Relaxed point defects in Mg2Si (Pnma)

Each is one defect in a periodic cell, named by the atoms that it adds and removes. Nearby atoms may have rearranged, and its site needn't be the most stable one. Unless it was free, the lattice is the bulk crystal's, which may come from another functional.

One interstitial F atom (FMg48Si24), relaxed in r2SCAN with the lattice free:
73
Lattice="7.0117 -0.1008 7.9968 0.024 0.1527 -16.014 -0.0446 12.5786 -0.1194" pbc="T T T"
Mg 0.165 9.604 -14.813
Mg 0.245 1.191 -14.667
Mg 0.251 5.318 -14.698
Si 1.571 11.687 -13.22
Si 1.708 3.234 -13.053
Si 1.766 7.42 -13.056
Mg 0.919 9.557 -11.672
Mg 0.94 1.176 -11.55
Mg 0.944 5.298 -11.571
Mg 3.139 11.671 -10.927
Mg 3.241 3.223 -10.735
Mg 3.076 7.218 -10.664
Si 1.905 9.444 -9.225
Si 1.715 1.099 -9.042
Si 1.732 5.269 -9.044
Mg 4.568 9.455 -8.615
Mg 4.41 1.128 -8.541
Mg 4.442 5.249 -8.537
Mg 2.514 11.573 -7.73
Mg 2.557 7.376 -7.599
Mg 2.472 3.181 -7.545
Si 5.161 11.639 -7.127
Si 5.196 3.19 -7.034
Si 5.262 7.338 -7.04
Mg 0.218 9.575 -6.877
Mg 0.211 1.07 -6.677
Mg 0.224 5.313 -6.682
Mg 3.924 9.466 -5.592
Mg 3.728 1.076 -5.391
Mg 3.759 5.242 -5.385
Si 1.663 11.611 -5.245
Si 1.794 7.205 -5.121
Si 1.682 3.136 -5.033
Mg 5.959 11.608 -4.628
Mg 6.004 3.162 -4.527
Mg 6.049 7.318 -4.545
Mg 1.453 9.442 -3.896
Mg 0.921 1.048 -3.568
Mg 0.957 5.217 -3.559
Si 5.238 9.48 -3.157
Si 5.249 1.111 -3.016
Si 5.288 5.255 -3.01
Mg 3.279 11.665 -2.859
Mg 3.312 7.236 -2.772
Mg 3.254 3.145 -2.724
Mg 6.679 11.552 -1.5
Mg 6.785 7.317 -1.4
Mg 6.739 3.123 -1.348
Si 1.623 9.368 -1.186
Si 1.771 1.055 -1.046
Si 1.791 5.163 -1.044
Mg 4.414 9.428 -0.668
Mg 4.487 1.045 -0.488
Mg 4.499 5.251 -0.483
Mg 2.434 11.519 0.289
Mg 2.462 7.303 0.399
Mg 2.535 3.117 0.477
Si 5.167 11.488 0.863
Si 5.216 3.148 0.986
Si 5.214 7.445 0.985
Mg 3.499 9.449 2.372
Mg 3.715 0.967 2.637
Mg 3.728 5.237 2.644
Mg 5.984 3.078 3.492
Mg 5.99 11.22 3.532
Mg 6.164 7.407 3.558
F 4.276 10.253 3.967
Si 5.236 5.229 4.946
Si 5.226 0.949 4.962
Si 6.446 9.3 5.632
Mg 6.7 11.71 6.645
Mg 6.756 2.999 6.676
Mg 6.761 6.922 6.732
